Relaxed point defects in Hf2RePt (Fm-3m)

Each is one defect in a periodic cell, named by the atoms that it adds and removes. Nearby atoms may have rearranged, and its site needn't be the most stable one. Unless it was free, the lattice is the bulk crystal's, which may come from another functional.

One interstitial O atom (Hf8OPt4Re4), relaxed in r2SCAN with the lattice free:
17
Lattice="-6.3987 0 0 6.3986 0.0001 -7.0713 6.3987 -6.3987 -0.0001" pbc="T T T"
Re 6.402 -6.378 -6.711
Hf 4.759 -4.735 -5.31
Hf 8.045 -4.735 -5.31
Hf 1.647 -1.623 -5.31
Hf 4.759 -1.623 -5.31
Pt 6.402 -6.378 -3.875
Re 3.203 -6.378 -3.522
Re 0.003 -3.179 -3.522
Pt 3.203 -3.179 -3.395
Hf 1.583 -4.799 -1.801
Hf 4.822 -4.799 -1.801
Hf -1.576 -1.559 -1.801
Hf 1.583 -1.559 -1.801
O 6.402 -6.378 -1.656
Re 3.203 -3.179 -0.112
Pt 3.203 -6.378 -0.043
Pt 0.003 -3.179 -0.043
